Relaxed structures from a DFT study of interstitial H in a stack of monoclinic HfO2(010) between TiN(001) electrodes with 3.7 more O per nm²

They can include metastable forms and reference structures, such as a clean host or a free molecule. Learned potentials proposed many of the starting structures, and made any amorphous part.

A periodic cell (HHf56N60O120Ti60), relaxed in r2SCAN:
297
Lattice="10.59 0 0 3.6134 10.0883 0 -0.6001 1.0899 30.2853" pbc="T T T"
N 8.749 0.361 0.038
N 4.667 1.216 0.093
N 11.129 2.067 0.092
N 7.015 2.895 0.097
N 2.926 3.762 0.057
N 9.386 4.547 0.111
N 11.792 6.223 0.074
N 7.653 7.096 0.089
N 3.517 7.978 0.066
N 10.009 8.759 0.13
N 5.905 9.666 0.084
N 5.299 5.443 0.156
N 6.716 0.795 2.116
N 2.599 1.646 2.111
N 9.079 2.477 2.125
N 4.964 3.316 2.112
N 11.456 4.158 2.112
N 3.235 5.855 2.12
N 9.708 6.665 2.112
N 5.593 7.545 2.108
N 12.067 8.354 2.11
N 7.961 9.203 2.14
N 3.843 10.054 2.106
Ti 8.772 0.36 2.155
Ti 4.655 1.197 2.176
Ti 11.137 2.061 2.153
Ti 7.018 2.909 2.169
Ti 2.907 3.75 2.164
Ti 9.403 4.568 2.164
N 7.337 4.998 2.155
Ti 5.287 5.437 2.192
Ti 11.775 6.251 2.179
Ti 7.646 7.109 2.188
Ti 3.537 7.972 2.174
Ti 10.011 8.77 2.183
Ti 5.897 9.644 2.17
N 6.958 2.847 4.207
Ti 4.952 3.32 4.244
N 9.459 4.628 4.206
Ti 5.596 7.535 4.234
Ti 12.067 8.374 4.243
N 8.774 0.383 4.273
Ti 6.719 0.774 4.271
N 4.655 1.216 4.267
Ti 2.594 1.647 4.256
N 11.13 2.06 4.272
Ti 9.084 2.475 4.273
N 2.913 3.747 4.262
Ti 11.467 4.153 4.288
Ti 7.339 4.983 4.32
N 5.29 5.426 4.276
Ti 3.231 5.852 4.276
N 11.764 6.267 4.267
Ti 9.703 6.692 4.256
N 7.645 7.093 4.269
N 3.537 7.955 4.266
N 10.017 8.78 4.277
Ti 7.964 9.207 4.295
N 5.902 9.63 4.263
Ti 3.842 10.061 4.288
H 8.226 3.704 5.352
Ti 8.777 0.359 6.399
N 6.721 0.796 6.426
Ti 4.654 1.235 6.358
N 2.606 1.64 6.419
Ti 0.56 2.067 6.397
Ti 7.053 2.9 6.365
N 4.973 3.326 6.397
Ti 2.923 3.756 6.352
N 11.449 4.171 6.426
Ti 9.371 4.538 6.362
Ti 5.27 5.429 6.359
N 3.22 5.863 6.421
Ti 11.757 6.281 6.357
N 9.695 6.666 6.417
Ti 7.635 7.104 6.355
N 5.592 7.533 6.394
Ti 3.535 7.959 6.36
N 12.066 8.363 6.419
Ti 10.023 8.775 6.37
N 7.968 9.213 6.421
Ti 5.911 9.618 6.357
N 3.854 10.046 6.428
N 9.147 2.387 6.532
N 7.283 5.06 6.496
N 4.654 1.223 8.441
N 2.921 3.765 8.404
N 7.632 7.1 8.393
N 3.545 7.974 8.424
N 5.918 9.63 8.445
N 8.774 0.347 8.459
N 0.584 2.071 8.515
N 7.019 2.862 8.45
N 9.417 4.553 8.47
N 5.265 5.439 8.463
N 11.727 6.301 8.461
N 10.007 8.765 8.477
Ti 7.988 9.255 8.549
Ti 6.753 0.852 8.575
Ti 2.579 1.598 8.566
Ti 4.867 3.333 8.642
Ti 11.512 4.235 8.584
Ti 7.288 4.92 8.58
Ti 3.261 5.947 8.569
Ti 9.641 6.61 8.57
Ti 3.828 9.975 8.579
Ti 9.179 2.489 8.659
Ti 5.702 7.514 8.653
Ti 11.968 8.352 8.721
O 4.798 3.271 10.451
O 1.244 4.258 10.532
O 7.301 4.505 10.5
O 3.208 6.38 10.469
O 9.257 6.645 10.462
O 5.807 7.59 10.464
O 8.181 9.333 10.518
O 6.996 0.925 10.571
O 2.386 1.507 10.557
O 9.415 2.252 10.593
O 11.727 8.557 10.616
O 3.621 9.852 10.564
Hf 0.754 2.476 11.412
Hf 6.395 2.734 11.433
Hf 9.786 8.358 11.447
Hf 4.2 8.032 11.474
Hf 12.421 10.473 11.631
Hf 7.108 10.471 11.889
Hf 2.554 5.249 11.999
Hf 8.073 5.624 11.973
O 5.064 1.499 12.546
O 10.273 1.433 12.793
O 4.124 6.53 12.804
O 9.552 6.813 12.842
O 5.639 9.159 12.782
O 10.977 9.269 12.938
O 7.666 1.707 13.004
O 1.131 3.921 12.991
O 6.519 4.096 12.977
O 9.087 4.285 13.032
O 2.967 9.044 12.968
O 3.753 4.081 13.1
O 8.335 9.149 13.058
O 2.317 1.57 13.151
O 12.156 6.503 13.189
O 6.848 6.601 13.189
Hf 5.234 5.386 14.013
Hf 10.55 5.437 14.026
Hf 4.405 10.406 14.033
Hf 9.718 10.518 14.023
Hf 12.323 8.207 14.447
Hf 2.563 3.143 14.508
Hf 7.91 3.221 14.451
Hf 7.053 8.187 14.461
O 0.919 2.015 15.245
O 6.224 2.116 15.154
O 5.379 7.11 15.191
O 10.702 7.116 15.236
O 9.337 4.533 15.543
O 3.169 9.55 15.508
O 5.847 9.573 15.522
O 8.498 9.598 15.53
O 11.127 9.61 15.54
O 1.374 4.538 15.564
O 4.039 4.528 15.568
O 6.691 4.557 15.577
O 3.585 2.038 15.862
O 8.84 2.062 15.856
O 2.716 7.099 15.859
O 8.018 7.118 15.87
Hf 10.537 3.134 16.612
Hf 5.257 3.153 16.617
Hf 4.401 8.168 16.601
Hf 9.706 8.205 16.608
Hf 2.646 5.414 17.047
Hf 7.11 10.449 17.038
Hf 12.39 10.465 17.046
Hf 7.948 5.42 17.058
O 5.195 1.435 17.747
O 10.464 1.436 17.763
O 4.343 6.48 17.758
O 9.639 6.491 17.759
O 1.213 4.026 18.088
O 6.51 4.031 18.099
O 3.016 9.065 18.147
O 5.669 9.071 18.067
O 10.966 9.082 18.08
O 3.862 4.018 18.163
O 9.152 4.027 18.165
O 8.315 9.068 18.156
O 2.546 1.436 18.486
O 7.837 1.447 18.495
O 6.995 6.485 18.496
O 12.293 6.481 18.497
Hf 5.288 5.41 19.202
Hf 10.583 5.414 19.198
Hf 4.449 10.452 19.188
Hf 9.746 10.463 19.201
Hf 2.587 3.147 19.628
Hf 7.883 3.159 19.642
Hf 7.045 8.2 19.627
Hf 12.34 8.195 19.631
O 0.883 2.075 20.334
O 6.173 2.086 20.343
O 5.338 7.125 20.333
O 10.629 7.129 20.332
O 1.366 4.528 20.749
O 4.017 4.542 20.673
O 9.316 4.545 20.682
O 3.181 9.583 20.665
O 5.822 9.579 20.731
O 8.471 9.592 20.666
O 11.12 9.585 20.741
O 6.663 4.539 20.763
O 3.525 2.087 21.082
O 8.846 2.086 21.066
O 2.694 7.119 21.07
O 7.989 7.13 21.071
Hf 10.532 3.145 21.784
Hf 5.223 3.161 21.791
Hf 4.385 8.19 21.772
Hf 9.686 8.197 21.782
Hf 2.627 5.405 22.22
Hf 7.931 5.443 22.229
Hf 7.076 10.457 22.212
Hf 12.386 10.476 22.218
O -0.12 1.46 22.974
O 5.134 1.484 22.968
O 4.314 6.492 22.96
O 9.616 6.512 22.97
O 1.205 4 23.289
O 3.835 4.012 23.298
O 6.485 4.037 23.309
O 9.163 4.06 23.322
O 2.997 9.077 23.286
O 5.642 9.052 23.253
O 8.294 9.083 23.261
O 10.959 9.072 23.263
O 7.8 1.509 23.583
O 1.629 6.494 23.59
O 6.953 6.5 23.639
O 2.496 1.406 23.675
Hf 9.771 10.466 24.318
Hf 5.278 5.423 24.369
Hf 10.599 5.404 24.38
Hf 4.423 10.387 24.378
Hf 2.615 3.092 24.806
Hf 7.927 3.206 24.797
Hf 7.098 8.225 24.817
Hf 12.375 8.171 24.802
O 5.485 7.01 25.64
O 10.768 7.107 25.639
O 6.405 1.948 25.68
O 8.581 9.528 25.728
O 1.052 1.816 25.823
O 3.998 4.458 25.77
O 3.246 9.323 25.797
O 11.203 9.689 25.833
O 1.354 4.342 25.89
O 9.365 4.569 25.861
O 5.814 9.516 25.854
O 9.038 2.09 26.036
O 2.782 6.793 25.985
O 8.209 7.079 26.025
O 6.694 4.45 26.05
O 3.653 2.021 26.285
Hf 9.781 8.363 26.828
Hf 5.225 3.136 26.94
Hf 4.258 7.983 26.858
Hf 10.506 3.145 27.19
Hf 7.963 1.045 27.41
Hf 2.541 5.251 27.386
Hf 8.135 5.582 27.359
Hf 5.927 10.88 27.399
O 9.903 1.262 28.234
O 11.185 5.056 28.212
O 6.339 2.014 28.272
O 1.723 2.611 28.25
O 8.711 3.752 28.265
O 4.157 4.284 28.307
O 5.03 9.102 28.332
O 11.093 9.353 28.292
O 6.524 6.028 28.365
O 3.068 6.968 28.363
O 9.116 7.242 28.36
O 7.528 10.338 28.372
Ti 10.946 5.27 30.114
Ti 3.156 11.126 30.149
Ti 8.509 3.63 30.239
Ti 6.625 6.115 30.175
Ti 11.417 9.378 30.246
Ti 7.463 10.28 30.178
Ti 6.14 1.92 30.268
Ti 1.965 2.679 30.259
Ti 4.343 4.359 30.27
Ti 2.688 6.997 30.256
Ti 9.068 7.684 30.259
Ti 5.027 8.713 30.254
